Relaxed structures: F-43m AlP(111)A on R-3m RbLaO2(0001)

4 cells of AlP(111)A on 4 of RbLaO2(0001), with [10-1] along [1-210]; the film is strained by −3.6% and −3.6% in the plane and +1.9% along its normal. The learned potential PET-MAD placed the film on the substrate, for up to three pairs of terminations. DFT then relaxed up to 6 Å on each side of the interface, with the rest of the substrate held and the rest of the film rigid, and the same atoms of each slab alone.

The interface (28 Al, 12 La, 24 O, 28 P and 12 Rb atoms), relaxed in r2SCAN+rVV10:
104
Lattice="-7.4447 0 0 3.7224 -6.4473 0 0 0 56" pbc="T T F"
Rb -2.057 -3.338 6.79
Rb -3.918 -0.114 6.79
O -0.117 -4.365 8.559
O -1.978 -1.141 8.559
O -3.67 -4.267 8.75
O -5.531 -1.044 8.75
La 1.859 -5.37 9.684
La -0.002 -2.147 9.684
La -1.881 -5.38 9.917
La -3.742 -2.157 9.917
O 1.795 -3.263 10.977
O -0.067 -0.04 10.977
O 0.04 -6.423 11.059
O -1.821 -3.199 11.059
Rb -3.722 -4.298 13.03
Rb 0 -4.298 13.03
Rb -5.583 -1.075 13.03
Rb -1.861 -1.075 13.03
O -1.861 -5.373 15.084
O 1.861 -5.373 15.084
O -3.722 -2.149 15.084
O 0 -2.149 15.084
La -1.861 -3.224 16.275
La 1.861 -3.224 16.275
La -3.722 0 16.275
La 0 0 16.275
O -3.722 -4.298 17.467
O 0 -4.298 17.467
O -5.583 -1.075 17.467
O -1.861 -1.075 17.467
Rb -1.861 -5.373 19.52
Rb 1.861 -5.373 19.52
Rb -3.722 -2.149 19.52
Rb 0 -2.149 19.52
O -1.908 -3.257 21.519
O -3.774 -0.025 21.52
O -3.662 -6.414 21.602
O -5.529 -3.193 21.611
La -1.855 -1.072 22.639
La 0.005 -4.296 22.664
La -3.738 -4.31 22.886
La -5.601 -1.084 22.888
O 1.791 -5.423 23.827
O -0.079 -2.187 23.829
O -1.755 -5.313 24.014
O -3.617 -2.089 23.983
Rb 0.163 -6.404 25.75
Rb -1.749 -3.112 25.752
Al 2.439 -5.227 28.794
Al 0.447 -1.773 28.79
Al -1.61 -5.262 28.925
P 0.41 -4.096 28.918
P -3.299 -3.775 28.918
P -4.887 -1.021 28.917
P -1.669 -0.999 28.864
Al -3.311 -4.076 31.282
Al 0.412 -4.096 31.349
Al -5.154 -0.881 31.282
Al -1.459 -0.877 31.251
P 0.42 -6.253 32.177
P -3.311 -6.245 32.151
P -5.167 -3.018 32.186
P -1.453 -3.01 32.176
Al -3.306 -6.243 34.538
Al 0.416 -6.243 34.538
Al -5.168 -3.019 34.538
Al -1.445 -3.019 34.538
P -1.445 -5.169 35.393
P 2.277 -5.169 35.393
P -3.307 -1.945 35.393
P 0.416 -1.945 35.393
Al -1.445 -5.168 37.751
Al 2.277 -5.168 37.751
Al -3.307 -1.945 37.751
Al 0.416 -1.945 37.751
P -3.307 -4.094 38.606
P 0.416 -4.094 38.606
P -5.168 -0.87 38.606
P -1.446 -0.87 38.606
Al -3.307 -4.094 40.964
Al 0.416 -4.094 40.964
Al -5.168 -0.87 40.964
Al -1.445 -0.87 40.964
P -3.307 -6.243 41.819
P 0.416 -6.243 41.819
P -5.168 -3.019 41.819
P -1.445 -3.019 41.819
Al -3.306 -6.243 44.177
Al 0.416 -6.243 44.177
Al -5.168 -3.019 44.177
Al -1.445 -3.019 44.177
P 2.279 -5.173 44.98
P -3.302 -1.943 44.98
P 0.412 -1.942 44.981
P -1.445 -5.17 45.16
Al 2.279 -5.327 47.312
Al -3.166 -1.861 47.312
Al 0.277 -1.863 47.315
Al -1.449 -5.169 47.611
P 0.484 -4.056 48.244
P -3.377 -4.049 48.24
P -5.166 -0.951 48.241
P -1.445 -0.869 48.437
Al -5.17 -3.019 49.175

The strained slab of F-43m AlP(111)A alone (28 Al and 28 P atoms), relaxed in r2SCAN+rVV10:
56
Lattice="-7.4447 0 0 3.7224 -6.4473 0 0 0 33.6" pbc="T T F"
Al -1.601 -5.26 6.625
Al 2.419 -5.259 6.625
Al 0.409 -1.777 6.625
P -3.313 -3.8 6.691
P -4.915 -1.025 6.69
P -1.711 -1.024 6.689
P 0.409 -4.098 6.759
Al -3.315 -4.085 9.062
Al -5.164 -0.883 9.062
Al -1.466 -0.882 9.061
Al 0.407 -4.099 9.173
P 0.407 -6.262 9.982
P -3.316 -6.248 9.956
P -5.164 -3.018 9.982
P -1.466 -3.017 9.982
Al -3.321 -6.25 12.335
Al 0.402 -6.25 12.335
Al -5.182 -3.026 12.335
Al -1.46 -3.026 12.335
P -1.46 -5.175 13.19
P 2.263 -5.175 13.19
P -3.321 -1.951 13.19
P 0.401 -1.951 13.19
Al -1.46 -5.175 15.548
Al 2.263 -5.175 15.548
Al -3.321 -1.951 15.548
Al 0.402 -1.951 15.548
P -3.321 -4.101 16.403
P 0.401 -4.101 16.403
P -5.182 -0.877 16.403
P -1.46 -0.877 16.403
Al -3.321 -4.1 18.761
Al 0.401 -4.1 18.761
Al -5.182 -0.877 18.761
Al -1.46 -0.877 18.761
P -3.321 -6.25 19.616
P 0.401 -6.25 19.616
P -5.182 -3.026 19.616
P -1.46 -3.026 19.616
Al -3.321 -6.25 21.974
Al 0.402 -6.25 21.974
Al -5.182 -3.026 21.974
Al -1.46 -3.026 21.974
P 2.265 -5.18 22.776
P -3.317 -1.95 22.776
P 0.398 -1.948 22.778
P -1.459 -5.177 22.956
Al 2.265 -5.333 25.109
Al -3.18 -1.868 25.109
Al 0.263 -1.87 25.111
Al -1.463 -5.176 25.408
P -3.392 -4.055 26.037
P 0.47 -4.062 26.041
P -5.18 -0.958 26.038
P -1.46 -0.876 26.234
Al -5.184 -3.026 26.972

The interface (28 Al, 12 La, 24 O, 28 P and 12 Rb atoms), relaxed in r2SCAN+rVV10:
104
Lattice="-7.4447 0 0 3.7224 -6.4473 0 0 0 57.6" pbc="T T F"
Rb -2.057 -3.338 6.785
Rb -3.918 -0.114 6.785
O -0.117 -4.365 8.554
O -1.978 -1.141 8.554
O -3.67 -4.267 8.746
O -5.531 -1.044 8.746
La 1.859 -5.37 9.68
La -0.002 -2.147 9.68
La -1.881 -5.38 9.913
La -3.742 -2.157 9.913
O 1.795 -3.263 10.972
O -0.067 -0.04 10.972
O 0.04 -6.423 11.055
O -1.821 -3.199 11.055
Rb -3.722 -4.298 13.026
Rb 0 -4.298 13.026
Rb -5.583 -1.075 13.026
Rb -1.861 -1.075 13.026
O -1.861 -5.373 15.079
O 1.861 -5.373 15.079
O -3.722 -2.149 15.079
O 0 -2.149 15.079
La -1.861 -3.224 16.271
La 1.861 -3.224 16.271
La -3.722 0 16.271
La 0 0 16.271
O -3.722 -4.298 17.463
O 0 -4.298 17.463
O -5.583 -1.075 17.463
O -1.861 -1.075 17.463
Rb -1.861 -5.373 19.516
Rb 1.861 -5.373 19.516
Rb -3.722 -2.149 19.516
Rb 0 -2.149 19.516
O -1.907 -3.255 21.495
O -3.769 -0.03 21.494
O -3.657 -6.414 21.586
O -5.519 -3.192 21.587
La 0.01 -4.298 22.636
La -1.85 -1.073 22.631
La -3.73 -4.308 22.875
La -5.591 -1.084 22.874
O 1.791 -5.419 23.794
O -0.069 -2.195 23.793
O -1.748 -5.314 23.974
O -3.604 -2.086 23.97
Rb 0.178 -6.368 25.766
Rb -1.693 -3.125 25.763
P -2.566 -1.52 28.773
Al -2.569 -3.286 30.47
Al -4.095 -0.642 30.47
Al -1.033 -0.637 30.462
Al 1.16 -3.67 30.996
P -4.329 -4.801 31.121
P -0.798 -4.8 31.113
P -6.287 -1.411 31.121
P -2.56 -1.519 31.952
Al -4.399 -4.76 33.601
Al -0.727 -4.759 33.6
Al -6.287 -1.494 33.601
Al -2.564 -1.521 34.182
P -2.562 -5.82 34.531
P 1.159 -5.719 34.598
P -4.512 -2.647 34.598
P -0.617 -2.646 34.599
Al -2.564 -5.819 36.955
Al 1.158 -5.819 36.955
Al -4.425 -2.596 36.955
Al -0.703 -2.596 36.955
P -2.564 -3.67 37.81
P 1.158 -3.67 37.81
P -4.425 -0.447 37.81
P -0.703 -0.447 37.81
Al -2.564 -3.67 40.168
Al 1.158 -3.67 40.168
Al -4.425 -0.447 40.168
Al -0.703 -0.447 40.168
P -4.425 -4.745 41.023
P -0.703 -4.745 41.023
P -6.286 -1.521 41.023
P -2.564 -1.521 41.023
Al -4.425 -4.745 43.381
Al -0.703 -4.745 43.381
Al -6.286 -1.521 43.381
Al -2.564 -1.521 43.381
P -2.564 -5.819 44.236
P 1.158 -5.819 44.236
P -4.425 -2.596 44.236
P -0.703 -2.596 44.236
Al -2.562 -5.801 46.597
Al 1.158 -5.817 46.6
Al -4.41 -2.602 46.596
Al -0.718 -2.601 46.597
P -2.564 -3.669 47.432
P 1.158 -3.644 47.456
P -4.444 -0.457 47.457
P -0.682 -0.455 47.456
Al 1.157 -4.078 49.779
Al -2.563 -3.667 49.799
Al -4.069 -0.241 49.78
Al -1.057 -0.24 49.779
P -4.378 -4.714 50.841
P -0.753 -4.717 50.844
P -2.564 -1.576 50.844

The strained slab of F-43m AlP(111)A alone (28 Al and 28 P atoms), relaxed in r2SCAN+rVV10:
56
Lattice="-7.4447 0 0 3.7224 -6.4473 0 0 0 35.84" pbc="T T F"
P -2.562 -1.525 6.87
Al -2.562 -3.273 8.568
Al -4.076 -0.651 8.568
Al -1.048 -0.65 8.568
Al 1.16 -3.673 9.057
P -4.329 -4.803 9.247
P -0.795 -4.803 9.246
P -6.285 -1.415 9.247
P -2.562 -1.525 10.077
Al -4.394 -4.765 11.712
Al -0.728 -4.765 11.712
Al -6.284 -1.492 11.713
Al -2.562 -1.524 12.296
P -2.561 -5.823 12.655
P 1.161 -5.72 12.722
P -4.511 -2.651 12.723
P -0.612 -2.65 12.723
Al -2.56 -5.825 15.067
Al 1.163 -5.825 15.067
Al -4.421 -2.601 15.067
Al -0.699 -2.601 15.067
P -2.56 -3.675 15.922
P 1.163 -3.675 15.922
P -4.421 -0.452 15.922
P -0.699 -0.452 15.922
Al -2.56 -3.675 18.28
Al 1.163 -3.675 18.28
Al -4.421 -0.452 18.28
Al -0.699 -0.452 18.28
P -4.421 -4.75 19.135
P -0.699 -4.75 19.135
P -6.282 -1.526 19.135
P -2.56 -1.526 19.135
Al -4.421 -4.75 21.493
Al -0.699 -4.75 21.493
Al -6.282 -1.526 21.493
Al -2.56 -1.526 21.493
P -2.56 -5.824 22.348
P 1.162 -5.824 22.348
P -4.421 -2.601 22.348
P -0.699 -2.601 22.348
Al -2.558 -5.806 24.709
Al 1.162 -5.822 24.713
Al -4.406 -2.607 24.708
Al -0.714 -2.606 24.709
P -2.56 -3.674 25.544
P 1.163 -3.65 25.568
P -4.439 -0.462 25.569
P -0.678 -0.46 25.568
Al 1.161 -4.083 27.891
Al -2.558 -3.672 27.911
Al -4.064 -0.246 27.892
Al -1.052 -0.245 27.891
P -4.374 -4.719 28.953
P -0.749 -4.722 28.956
P -2.559 -1.581 28.956
